Relaxed structures from a DFT study of an ordered monolayer of the alkyne C20H38 (Si-H* + R-C≡CH → Si-CH=CHR*, R = octadecyl) on Si(111), with one H on each top Si atom

They can include metastable forms, forms that only their symmetry keeps from distorting, and reference structures, such as a clean host or a free molecule. Many lattices were held, and may come from another functional. Learned potentials proposed many of the starting structures, and made any amorphous part.

A slab (40 C, 82 H and 18 Si atoms), relaxed in rev-vdW-DF2 with the first 9 atoms held:
140
Lattice="-5.7655 3.3287 0 -5.7655 -3.3287 0 0 0 54" pbc="T T F"
H -3.844 -2.219 1
H -5.766 1.11 1
H -1.922 1.11 1
Si -3.844 -2.219 2.496
Si -5.766 1.11 2.496
Si -1.922 1.11 2.496
Si -7.687 0 3.28
Si -3.844 0 3.28
Si 0 0 3.28
Si -7.697 0.016 5.634
Si -3.838 0.004 5.635
Si -5.76 3.321 5.639
Si -9.598 -1.114 6.448
Si -5.776 -1.106 6.384
Si -1.92 -1.095 6.453
Si -5.775 -1.113 8.718
Si -9.57 -1.124 8.815
Si -1.917 -1.1 8.825
Si -3.872 -2.207 9.526
Si -5.756 1.084 9.534
Si -7.63 -2.225 9.652
H -5.783 0.99 11.04
C -4.114 -2.226 11.378
C -7.514 -2.114 11.54
H -9.588 -0.974 11.498
H -4.388 -1.302 11.908
H -7.322 -1.1 11.931
C -9.828 -0.057 12.049
H -2.1 -0.798 12.055
C -1.923 0.221 12.431
H -4.483 0.908 13.315
H -6.018 1.755 13.332
C -10.048 -0.282 13.503
C -5.021 1.742 13.801
C -1.923 0.346 13.944
H -4.799 -2.746 13.954
H -9.062 -0.325 14.009
H -3.707 -0.824 14.248
H -2.358 1.314 14.244
H -7.997 1.57 14.218
H -0.887 0.375 14.323
C -2.665 -0.821 14.608
H -5.415 -0.636 15.25
H -6.907 0.279 15.286
C -5.129 1.51 15.301
C -5.888 0.251 15.706
H -4.111 1.484 15.731
H -5.605 2.391 15.769
C -2.663 -0.871 16.143
H -4.438 -2.1 16.296
H -8.713 0.317 16.264
H -1.627 -0.872 16.519
H -3.117 0.045 16.555
C -9.171 1.228 16.686
H -6.246 -2.066 17.224
C -5.959 0.077 17.221
H -7.737 -1.151 17.259
H -4.935 0.058 17.633
C -6.713 -1.171 17.671
H -6.427 0.973 17.668
H -9.505 -1.05 18.237
C -9.217 1.096 18.212
H -10.995 -0.137 18.274
H -8.19 1.081 18.617
H -3.917 -1.334 18.653
C -9.97 -0.154 18.683
C -6.772 -1.325 19.19
H -1.293 -0.139 19.207
H -2.784 0.776 19.245
H -5.746 -1.341 19.596
H -7.238 -0.427 19.632
C -1.759 0.758 19.652
C -10.036 -0.322 20.204
H -4.561 0.86 20.204
H -6.052 1.776 20.243
H -9.013 -0.345 20.617
H -10.504 0.571 20.654
C -5.028 1.753 20.654
H -3.593 -0.622 21.228
C -1.814 0.605 21.172
H -7.868 1.79 21.189
H -6.554 -2.742 21.578
H -8.044 -1.826 21.616
C -2.568 -0.641 21.635
H -5.387 -0.566 22.179
H -6.877 0.35 22.218
C -5.096 1.58 22.175
C -5.853 0.328 22.628
H -4.072 1.557 22.587
H -5.562 2.474 22.626
H -4.405 -2.025 23.204
C -2.625 -0.798 23.155
H -8.681 0.387 23.166
H -1.6 -0.818 23.562
H -3.09 0.098 23.601
C -9.146 1.283 23.612
C -5.916 0.162 24.15
H -6.208 -1.985 24.168
H -7.698 -1.068 24.206
C -6.672 -1.088 24.613
H -4.892 0.141 24.558
H -6.381 1.058 24.597
H -9.496 -1.022 25.139
C -9.206 1.122 25.131
H -10.986 -0.106 25.177
H -8.181 1.101 25.54
H -3.906 -1.311 25.579
C -9.961 -0.126 25.585
C -6.729 -1.242 26.137
H -1.252 -0.06 26.179
H -2.743 0.856 26.216
H -5.702 -1.257 26.54
H -7.192 -0.342 26.578
C -1.716 0.841 26.617
C -10.021 -0.286 27.104
H -4.54 0.897 27.118
H -6.033 1.809 27.151
H -8.997 -0.305 27.512
H -4.722 -2.72 27.551
C -5.008 1.794 27.56
C -1.764 0.702 28.144
H -3.537 -0.536 28.243
H -7.808 1.885 28.216
H -6.501 -2.634 28.542
H -7.994 -1.724 28.578
C -2.51 -0.54 28.644
H -5.343 -0.522 29.124
C -5.069 1.64 29.079
H -6.85 0.387 29.156
C -5.816 0.386 29.524
H -4.046 1.63 29.486
H -5.542 2.533 29.519
C -2.558 -0.663 30.173
H -8.591 0.495 30.318
H -4.345 -1.92 30.353
H -1.529 -0.664 30.572
H -3.035 0.239 30.597
H -5.85 0.292 30.622
C -9.06 1.423 30.681
H -9.057 1.384 31.782

A slab (40 C, 82 H and 18 Si atoms), relaxed in rev-vdW-DF2 with the first 9 atoms held:
140
Lattice="-5.7655 3.3287 0 -5.7655 -3.3287 0 0 0 54" pbc="T T F"
H -3.844 -2.219 1
H -5.766 1.11 1
H -1.922 1.11 1
Si -3.844 -2.219 2.496
Si -5.766 1.11 2.496
Si -1.922 1.11 2.496
Si -7.687 0 3.28
Si -3.844 0 3.28
Si 0 0 3.28
Si -7.675 -0.005 5.635
Si -3.857 0.009 5.635
Si -5.765 3.325 5.64
Si -9.595 -1.095 6.434
Si -1.944 -1.11 6.4
Si -5.757 -1.124 6.455
Si -7.71 2.178 8.742
Si -5.727 -1.175 8.826
Si -9.583 -1.121 8.795
Si -5.766 1.082 9.456
Si -1.913 1.053 9.553
Si -9.573 1.065 9.694
H -1.933 1.013 11.066
C -5.89 1.394 11.272
H -5.874 2.462 11.531
C -3.843 -2.119 11.59
H -4.032 -1.093 11.939
H -6.102 -0.559 12.058
H -9.247 -0.784 12.172
C -6.052 0.517 12.269
C -9.465 0.239 12.514
H -2.06 -1.037 13.429
H -0.502 -0.231 13.447
C -6.167 0.939 13.698
C -6.842 2.288 13.926
C -9.56 0.354 14.026
H -5.496 -1.676 14.207
H -3.962 -0.828 14.235
H -5.156 0.963 14.151
H -6.698 0.162 14.271
H -10.077 -0.549 14.394
H -8.543 0.254 14.447
C -4.47 -1.732 14.609
H -7.163 -1.951 15.338
H -2.933 0.531 15.325
C -6.977 2.553 15.416
C -1.927 0.517 15.781
H -7.5 1.701 15.885
H -5.972 2.545 15.877
C -4.517 -1.687 16.152
H -6.249 -0.4 16.324
H -4.728 0.462 16.324
H -5.018 -2.592 16.534
H -3.493 -1.739 16.556
C -5.22 -0.443 16.718
H -8.019 -0.485 17.298
C -2.038 0.692 17.29
H -3.776 1.978 17.289
H -6.791 -2.656 17.731
C -8.527 -1.368 17.725
H -2.548 -0.189 17.718
C -5.285 -0.339 18.249
H -7.024 0.953 18.295
H -5.503 1.816 18.305
H -5.789 -1.228 18.665
H -4.267 -0.364 18.673
C -6.008 0.929 18.726
C -8.615 -1.226 19.242
H -10.35 0.059 19.263
H -8.828 0.922 19.274
H -7.598 -1.249 19.671
C -9.335 0.038 19.697
H -3.355 1.216 19.663
C -6.106 1.083 20.248
H -2.077 -0.949 20.251
H -0.554 -0.089 20.264
H -6.617 0.205 20.677
H -5.094 1.065 20.688
C -6.83 2.36 20.692
H -5.395 -1.866 21.24
H -3.873 -1.002 21.247
C -9.424 0.177 21.216
H -9.931 -0.708 21.637
H -8.408 0.154 21.647
C -4.379 -1.886 21.672
H -7.152 -1.978 22.226
H -2.908 0.487 22.219
C -6.935 2.524 22.212
H -7.444 1.645 22.641
C -1.895 0.47 22.655
H -5.923 2.508 22.653
C -4.468 -1.742 23.191
H -6.205 -0.456 23.208
H -4.684 0.409 23.219
H -4.974 -2.627 23.615
H -3.452 -1.762 23.624
C -5.191 -0.475 23.643
H -7.97 -0.546 24.214
C -1.991 0.627 24.176
H -3.728 1.922 24.198
H -6.742 -2.721 24.611
C -8.479 -1.43 24.634
H -2.498 -0.254 24.604
C -5.285 -0.33 25.161
H -7.015 0.968 25.173
H -5.488 1.823 25.191
H -5.797 -1.211 25.585
H -4.271 -0.355 25.598
C -6.002 0.942 25.611
C -8.573 -1.291 26.157
H -10.305 0.009 26.202
H -8.778 0.864 26.22
H -7.558 -1.321 26.589
C -9.289 -0.022 26.633
H -3.318 1.153 26.573
H -2.066 -0.947 27.146
C -6.099 1.084 27.129
H -0.539 -0.091 27.163
H -6.613 0.202 27.549
H -5.086 1.058 27.566
C -6.817 2.354 27.582
H -5.346 -1.934 28.228
H -3.823 -1.074 28.239
C -9.376 0.102 28.159
H -9.884 -0.788 28.569
H -8.359 0.069 28.586
C -4.327 -1.965 28.651
H -2.893 0.466 29.139
C -6.912 2.493 29.101
H -7.126 -1.998 29.168
C -1.871 0.433 29.54
H -7.421 1.609 29.516
H -5.9 2.47 29.534
C -4.404 -1.846 30.179
H -6.16 -0.542 30.316
H -4.617 0.329 30.333
H -4.912 -2.737 30.59
H -3.384 -1.871 30.6
H -1.937 0.514 30.638
C -5.121 -0.587 30.675
H -5.15 -0.556 31.776

A slab (40 C, 82 H and 18 Si atoms), relaxed in rev-vdW-DF2 with the first 9 atoms held:
140
Lattice="-5.7655 3.3287 0 -5.7655 -3.3287 0 0 0 54" pbc="T T F"
H -3.844 -2.219 1
H -5.766 1.11 1
H -1.922 1.11 1
Si -3.844 -2.219 2.496
Si -5.766 1.11 2.496
Si -1.922 1.11 2.496
Si -7.687 0 3.28
Si -3.844 0 3.28
Si 0 0 3.28
Si -7.683 -0.004 5.635
Si -3.854 0.017 5.634
Si -5.763 3.321 5.638
Si -5.757 -1.122 6.423
Si -1.944 -1.107 6.4
Si -9.598 -1.094 6.461
Si -7.709 2.194 8.743
Si -9.578 -1.104 8.836
Si -5.729 -1.148 8.778
Si -5.768 1.094 9.466
Si -1.886 1.073 9.549
Si -9.598 1.107 9.692
H -1.848 1.045 11.062
C -6.011 1.217 11.299
C -3.892 -1.987 11.583
H -7.053 1.336 11.617
H -4.476 -1.108 11.892
H -4.015 1.196 12.016
H -8.481 -0.277 12.252
C -5.081 1.292 12.258
C -9.065 0.609 12.546
H -5.793 -2.99 13.401
H -1.496 -0.618 13.362
C -5.456 1.549 13.686
C -6.295 2.814 13.885
C -9.058 0.841 14.042
H -6.023 0.686 14.082
H -5.035 -1.225 14.194
H -3.517 -0.35 14.183
H -4.553 1.608 14.311
H -8.001 0.848 14.369
H -9.465 -0.063 14.53
C -4.006 -1.252 14.588
H -6.739 -1.444 15.283
H -2.49 1.003 15.274
C -0.736 -0.264 15.37
C -7.25 -2.316 15.728
H -7.019 2.196 15.815
H -5.514 3.076 15.866
C -4.048 -1.184 16.13
H -5.788 0.096 16.284
H -4.269 0.961 16.312
H -4.536 -2.092 16.521
H -3.021 -1.221 16.53
C -4.764 0.053 16.691
C -7.358 -2.14 17.24
H -9.095 -0.85 17.248
H -7.571 0.012 17.259
H -6.344 -2.158 17.676
C -8.079 -0.872 17.682
H -2.099 0.307 17.67
C -4.838 0.148 18.221
H -6.574 1.442 18.27
H -5.052 2.302 18.282
H -5.345 -0.742 18.631
H -3.821 0.119 18.649
C -5.559 1.416 18.701
C -8.167 -0.739 19.201
H -9.903 0.547 19.234
H -8.381 1.41 19.245
H -8.673 -1.627 19.617
H -7.15 -0.764 19.63
C -8.887 0.524 19.666
H -5.873 -2.936 20.243
H -1.629 -0.471 20.231
C -5.655 1.566 20.223
H -6.164 0.685 20.651
H -4.643 1.548 20.662
C -6.382 2.84 20.67
H -4.944 -1.387 21.213
H -3.423 -0.523 21.225
C -8.973 0.656 21.185
C -3.929 -1.408 21.647
H -9.479 -0.231 21.604
H -7.957 0.633 21.616
H -6.702 -1.502 22.21
C -0.719 -0.328 22.191
H -2.458 0.963 22.198
C -7.211 -2.384 22.636
H -6.993 2.12 22.619
H -5.472 2.984 22.631
C -4.02 -1.268 23.166
H -5.757 0.02 23.183
H -4.234 0.883 23.196
H -4.528 -2.153 23.588
H -3.006 -1.29 23.6
C -4.743 -0.001 23.619
C -7.31 -2.229 24.158
H -9.048 -0.936 24.178
H -7.526 -0.074 24.192
H -6.297 -2.249 24.595
C -8.034 -0.958 24.613
H -2.053 0.217 24.582
C -4.839 0.146 25.137
H -6.575 1.436 25.146
H -5.052 2.298 25.161
H -5.348 -0.736 25.561
H -3.826 0.126 25.575
C -5.562 1.415 25.584
C -8.129 -0.816 26.137
H -9.864 0.479 26.177
H -8.34 1.338 26.192
H -7.114 -0.842 26.569
C -8.848 0.452 26.608
H -2.871 1.627 26.555
H -5.867 -2.941 27.129
H -1.627 -0.471 27.113
C -5.659 1.563 27.101
H -6.171 0.682 27.524
H -4.647 1.539 27.539
C -6.379 2.833 27.549
C -8.937 0.581 28.134
H -4.904 -1.452 28.195
H -3.38 -0.595 28.21
H -9.444 -0.307 28.546
C -3.887 -1.484 28.622
H -7.92 0.55 28.562
H -6.687 -1.514 29.128
C -0.71 -0.353 29.068
H -2.455 0.951 29.108
C -7.197 -2.411 29.505
H -6.986 2.093 29.485
H -5.463 2.951 29.502
C -3.969 -1.364 30.149
H -5.722 -0.055 30.276
H -4.177 0.813 30.304
H -7.259 -2.326 30.603
H -4.48 -2.253 30.559
H -2.95 -1.39 30.574
C -4.685 -0.103 30.642
H -4.722 -0.072 31.743

A slab (40 C, 84 H and 24 Si atoms), relaxed in rev-vdW-DF2 with the first 12 atoms held:
148
Lattice="-3.8437 6.6574 0 -5.7655 -3.3287 0 0 0 54" pbc="T T F"
H -3.844 -2.219 1
H -5.766 1.11 1
H -1.922 1.11 1
H -3.844 4.438 1
Si -3.844 -2.219 2.496
Si -5.766 1.11 2.496
Si -1.922 1.11 2.496
Si -3.844 4.438 2.496
Si -3.844 0 3.28
Si 0 0 3.28
Si -5.766 3.329 3.28
Si -1.922 3.329 3.28
Si -3.843 0.007 5.635
Si -9.602 3.325 5.634
Si -5.762 3.325 5.643
Si -1.924 3.332 5.642
Si -5.763 -1.111 6.414
Si -1.92 -1.106 6.415
Si -7.682 2.222 6.454
Si -3.838 2.221 6.456
Si -5.777 -1.142 8.763
Si -1.955 -1.101 8.765
Si -7.694 2.211 8.825
Si -3.853 2.216 8.828
Si -3.857 -2.22 9.588
Si -5.769 1.067 9.562
Si -1.928 1.1 9.595
Si -3.881 4.456 9.562
H -5.748 1.018 11.072
H -3.904 4.498 11.072
C -3.793 -2.047 11.455
C -1.752 1.057 11.463
H -4.108 -1.069 11.855
H -1.048 0.304 11.855
H -6.779 2.74 11.968
H -2.992 2.69 11.997
C -2.307 1.905 12.347
C -7.13 3.719 12.326
H -5.192 5.266 13.386
H -5.775 -0.562 13.524
H -7.022 0.651 13.835
C -1.978 1.924 13.813
H -4.766 3.594 13.773
C -6.904 4.007 13.781
H -3.731 -1.832 14.106
C -6.668 -0.353 14.143
H -1.61 0.93 14.126
C -5.447 4.422 14.054
H -2.885 2.138 14.41
H -7.148 3.121 14.396
H -3.678 6.294 15.095
H -4.223 0.258 15.325
H -3.049 4.678 15.431
C -5.207 4.826 15.508
C -6.279 -0.34 15.621
H -5.334 1.61 15.573
C -3.817 5.411 15.748
H -2.126 -1.084 15.808
H -6.022 -1.37 15.94
C -5.098 0.584 15.922
H -7.15 -0.043 16.237
H -5.364 3.954 16.171
H -7.896 4.047 16.833
H -2.623 1.092 17.127
H -7.18 2.45 17.075
C -3.573 5.806 17.205
H -3.661 2.511 17.298
C -4.718 0.624 17.402
C -7.977 3.126 17.444
H -0.528 -0.157 17.535
C -3.49 1.488 17.691
H -4.531 -0.407 17.761
H -3.671 4.91 17.848
H -5.577 0.996 17.994
H -6.307 5.071 18.562
H -5.557 3.483 18.745
H -6.793 -1.347 18.912
C -7.712 3.462 18.911
H -2.033 3.428 19.037
C -6.36 4.132 19.146
C -3.137 1.571 19.176
H -4.676 -2.536 19.289
C -1.892 2.411 19.457
H -7.774 2.537 19.516
H -2.987 0.548 19.576
H -3.997 1.988 19.737
H -4.702 6.069 20.286
H -3.923 4.49 20.428
C -6.077 4.431 20.618
H -5.201 -0.435 20.685
H -6.183 1.029 20.781
C -1.552 2.522 20.944
C -4.733 5.117 20.852
H -3.045 -1.593 21.028
C -6.06 0.017 21.218
H -6.114 3.487 21.197
H -1.425 1.507 21.369
H -2.41 2.968 21.485
H -8.856 3.724 22.012
H -8.053 2.155 22.126
C -4.44 5.39 22.327
H -3.603 0.478 22.449
H -4.561 1.96 22.526
C -8.87 2.764 22.563
C -5.727 0.145 22.705
H -1.414 -0.654 22.756
H -4.457 4.435 22.888
C -4.457 0.951 22.974
H -5.62 -0.866 23.145
H -6.58 0.613 23.235
H -3.398 -1.957 23.751
H -6.424 3.137 23.837
C -8.575 3.019 24.041
H -2.001 1.405 24.209
H -2.947 2.894 24.282
C -7.245 3.73 24.286
H -5.554 -3.039 24.481
C -4.128 1.087 24.46
H -8.583 2.056 24.588
C -2.853 1.884 24.731
H -4.031 0.079 24.908
H -4.979 1.566 24.984
H -1.774 -1.007 25.487
H -4.796 4.09 25.568
C -6.947 3.965 25.767
H -6.162 -1.002 25.979
H -7.102 0.49 26.034
C -5.62 4.678 26.018
H -3.927 -2.104 26.218
C -2.527 2.02 26.218
H -6.947 2.993 26.299
C -7.016 -0.516 26.492
H -2.435 1.012 26.666
H -3.377 2.502 26.738
H -0.135 -0.052 27.236
H -3.156 5.035 27.318
C -5.325 4.909 27.501
C -3.993 5.621 27.733
H -4.55 -0.049 27.76
H -5.503 1.448 27.813
H -2.303 -1.159 27.949
C -6.697 -0.37 27.98
H -5.328 3.937 28.029
C -5.421 0.432 28.235
H -6.603 -1.374 28.432
H -7.55 0.115 28.489
H -3.793 5.781 28.804
H -5.207 0.53 29.31

A slab (40 C, 84 H and 24 Si atoms), relaxed in rev-vdW-DF2 with the first 12 atoms held:
148
Lattice="7.6873 0 0 3.8437 6.6574 0 0 0 54" pbc="T T F"
H 1.922 1.11 1
H 5.766 1.11 1
H 3.844 4.438 1
H 7.687 4.438 1
Si 1.922 1.11 2.496
Si 5.766 1.11 2.496
Si 3.844 4.438 2.496
Si 7.687 4.438 2.496
Si 0 0 3.28
Si 3.844 0 3.28
Si 1.922 3.329 3.28
Si 5.766 3.329 3.28
Si 3.845 0.004 5.634
Si 7.689 0.004 5.634
Si 5.753 3.326 5.638
Si 9.597 3.326 5.638
Si 3.829 2.22 6.441
Si 7.672 2.22 6.441
Si 5.769 5.549 6.415
Si 9.613 5.549 6.415
Si 3.855 2.203 8.805
Si 7.698 2.204 8.805
Si 5.79 5.55 8.766
Si 9.634 5.548 8.766
Si 3.872 4.443 9.536
Si 7.715 4.444 9.535
Si 1.934 1.091 9.592
Si 5.778 1.088 9.592
H 3.881 4.523 11.043
H 7.726 4.525 11.043
C 1.747 1.111 11.459
C 5.595 1.105 11.459
H 0.944 0.486 11.882
H 4.802 0.47 11.886
H 3.176 2.608 11.867
H 7.006 2.621 11.858
C 2.384 1.967 12.276
C 6.224 1.971 12.273
H 4.633 3.928 13.255
H 8.48 3.928 13.252
H 6.308 4.354 13.585
H 10.155 4.352 13.585
C 2.052 2.224 13.714
C 5.897 2.226 13.712
C 5.485 3.695 13.92
C 9.33 3.694 13.919
H 1.243 1.549 14.044
H 5.091 1.548 14.044
H 2.929 2.012 14.358
H 6.777 2.015 14.352
H 3.97 5.797 14.861
H 7.814 5.799 14.856
H 5.65 6.124 15.288
H 9.495 6.125 15.283
C 5.116 4.03 15.364
C 8.958 4.032 15.362
C 4.775 5.507 15.565
C 8.618 5.509 15.561
H 4.26 3.405 15.681
H 8.1 3.408 15.678
H 5.953 3.754 16.034
H 9.793 3.755 16.034
H 3.277 1.002 16.499
H 7.119 0.997 16.503
H 1.117 1.26 16.959
H 4.962 1.264 16.955
C 4.349 5.842 16.995
C 8.192 5.846 16.99
C 4.061 0.673 17.209
C 7.904 0.669 17.213
H 3.454 5.248 17.262
H 7.297 5.253 17.257
H 5.141 5.518 17.698
H 8.984 5.522 17.693
H 2.591 2.843 18.146
H 6.431 2.837 18.148
C 3.623 1.005 18.635
C 7.466 1.002 18.64
H 4.276 3.069 18.615
H 8.117 3.067 18.616
H 2.712 0.429 18.885
H 6.556 0.425 18.89
C 3.363 2.495 18.86
C 7.205 2.491 18.863
H 4.398 0.659 19.346
H 0.555 0.657 19.351
H 5.753 4.676 19.797
H 9.598 4.678 19.796
C 2.92 2.828 20.285
C 6.762 2.826 20.287
H 3.596 4.885 20.271
H 7.439 4.884 20.271
H 2.001 2.261 20.526
H 5.843 2.261 20.529
C 2.676 4.319 20.512
C 6.519 4.319 20.513
H 3.687 2.471 21
H 7.528 2.469 21.003
H 5.069 6.506 21.451
H 8.91 6.505 21.452
H 2.912 0.053 21.921
H 6.754 0.053 21.921
C 6.077 4.654 21.936
C 9.919 4.654 21.935
H 5.156 4.091 22.178
H 8.998 4.09 22.175
C 5.836 6.146 22.164
C 9.678 6.146 22.164
H 2.996 4.293 22.651
H 6.842 4.294 22.652
H 4.38 1.668 23.115
H 8.222 1.667 23.112
H 2.22 1.882 23.583
H 6.066 1.879 23.586
C 5.397 6.478 23.59
C 9.241 6.476 23.59
C 1.304 1.31 23.824
C 5.15 1.309 23.827
H 4.481 5.908 23.833
H 8.323 5.908 23.834
H 6.168 6.121 24.301
H 10.01 6.117 24.301
H 3.652 3.458 24.786
H 7.496 3.462 24.784
H 5.335 3.703 25.25
H 9.179 3.705 25.247
C 4.707 1.63 25.254
C 8.548 1.632 25.252
H 3.799 1.046 25.493
H 7.639 1.049 25.49
C 4.432 3.114 25.493
C 8.276 3.116 25.491
H 1.634 1.282 25.964
H 5.481 1.281 25.966
H 6.717 5.239 26.439
H 10.561 5.237 26.441
C 3.986 3.425 26.923
C 7.831 3.428 26.921
H 4.537 5.539 26.98
H 8.381 5.542 26.976
C 3.654 4.9 27.143
C 7.499 4.903 27.14
H 3.106 2.803 27.167
H 6.952 2.805 27.166
H 4.778 3.113 27.629
H 8.624 3.116 27.626
H 3.288 5.089 28.165
H 7.134 5.093 28.163

A slab (40 C, 84 H and 24 Si atoms), relaxed in rev-vdW-DF2 with the first 12 atoms held:
148
Lattice="-3.8437 6.6574 0 -5.7655 -3.3287 0 0 0 54" pbc="T T F"
H -3.844 -2.219 1
H -5.766 1.11 1
H -1.922 1.11 1
H -3.844 4.438 1
Si -3.844 -2.219 2.496
Si -5.766 1.11 2.496
Si -1.922 1.11 2.496
Si -3.844 4.438 2.496
Si -3.844 0 3.28
Si 0 0 3.28
Si -5.766 3.329 3.28
Si -1.922 3.329 3.28
Si -3.847 0.006 5.633
Si -5.771 3.322 5.644
Si -1.93 3.329 5.643
Si -3.842 6.649 5.631
Si -5.765 -1.116 6.405
Si -1.925 -1.107 6.414
Si -7.692 2.218 6.458
Si -3.847 2.219 6.458
Si -5.748 -1.086 8.751
Si -7.673 2.239 8.829
Si -3.82 2.233 8.829
Si -5.738 5.556 8.763
Si -3.824 -2.176 9.554
Si -5.747 1.116 9.587
Si -1.877 1.114 9.553
Si -3.833 4.458 9.608
H -3.82 -2.131 11.066
H -1.831 1.096 11.063
C -5.914 0.773 11.417
C -4.142 4.45 11.457
H -6.918 0.411 11.683
H -4.949 3.763 11.753
H -3.943 1.073 12.14
H -8.569 2.614 12.139
C -4.962 0.726 12.366
C -3.61 5.244 12.404
H -6.675 -1.307 13.333
H -6.104 4.681 13.62
C -5.166 0.185 13.755
H -7.328 0.276 13.758
C -4.039 5.282 13.847
H -4.99 3.339 13.892
H -4.366 -0.558 13.958
C -6.531 -0.446 14.016
H -4.283 6.333 14.107
C -5.214 4.376 14.207
H -4.981 0.995 14.49
H -3.166 5.038 14.488
H -2.423 0.885 15.075
H -3.121 2.486 15.335
C -6.731 -0.892 15.462
H -7.657 3.907 15.469
H -6.612 2.489 15.608
C -2.332 1.797 15.697
C -5.558 4.376 15.696
H -5.934 -1.604 15.755
C -6.776 3.509 16.012
H -5.743 5.412 16.041
H -6.616 -0.019 16.134
H -4.687 4.015 16.278
H -4.005 -0.154 16.818
H -4.753 1.437 16.991
C -2.598 1.454 17.161
H -9.215 3.025 17.275
C -3.951 0.788 17.397
H -8.22 1.568 17.35
H -1.793 0.792 17.539
C -7.099 3.413 17.503
H -2.533 2.378 17.768
C -8.344 2.577 17.794
H -7.234 4.43 17.919
H -6.231 2.981 18.04
H -5.582 -1.165 18.552
H -6.387 0.402 18.66
C -4.237 0.5 18.869
C -5.572 -0.204 19.102
H -4.067 3.961 19.092
H -5.019 5.447 19.062
H -3.419 -0.118 19.291
C -8.656 2.439 19.283
H -4.217 1.449 19.439
C -4.158 4.961 19.562
H -8.756 3.446 19.734
H -7.797 1.966 19.797
H -1.4 1.157 20.291
H -2.254 2.702 20.337
C -5.876 -0.458 20.577
C -1.429 2.135 20.81
H -5.691 3.026 20.835
H -6.6 4.54 20.835
H -5.047 -1.039 21.03
H -5.893 0.508 21.12
C -4.462 4.796 21.05
C -5.75 4.021 21.322
H -3.613 4.284 21.545
H -4.527 5.794 21.526
H -2.988 0.164 22.034
H -3.884 1.686 22.04
C -1.747 1.92 22.289
C -3.046 1.153 22.531
H -7.319 2.101 22.58
H -8.195 3.634 22.597
H -0.907 1.381 22.772
H -1.803 2.903 22.797
C -6.05 3.84 22.809
C -7.355 3.091 23.076
H -5.211 3.301 23.292
H -6.09 4.833 23.299
H -4.599 -0.801 23.777
H -5.502 0.717 23.778
C -3.364 0.962 24.013
C -4.659 0.191 24.267
H -3.172 4.503 24.328
H -4.036 6.044 24.359
H -2.521 0.437 24.505
H -3.427 1.953 24.504
C -7.654 2.903 24.563
C -3.198 5.491 24.831
H -6.818 2.354 25.04
H -7.684 3.893 25.06
H -6.22 -1.748 25.53
H -7.11 -0.223 25.522
C -4.97 0.005 25.753
C -6.27 -0.752 26.014
H -4.745 3.544 26.106
H -5.635 5.069 26.106
H -4.13 -0.53 26.24
H -5.018 0.997 26.245
C -3.491 5.298 26.319
C -4.79 4.54 26.592
H -8.412 1.433 26.793
H -9.3 2.958 26.814
H -2.082 0.636 27.29
H -2.978 2.168 27.288
C -6.584 -0.927 27.501
C -2.122 1.641 27.742
H -6.317 2.57 27.908
H -7.245 4.085 27.878
H -5.745 -1.457 27.992
H -6.636 0.068 27.982
C -5.09 4.366 28.082
C -6.377 3.584 28.34
H -4.238 3.853 28.567
H -5.157 5.362 28.557
H -2.334 1.519 28.817
H -6.584 3.478 29.417
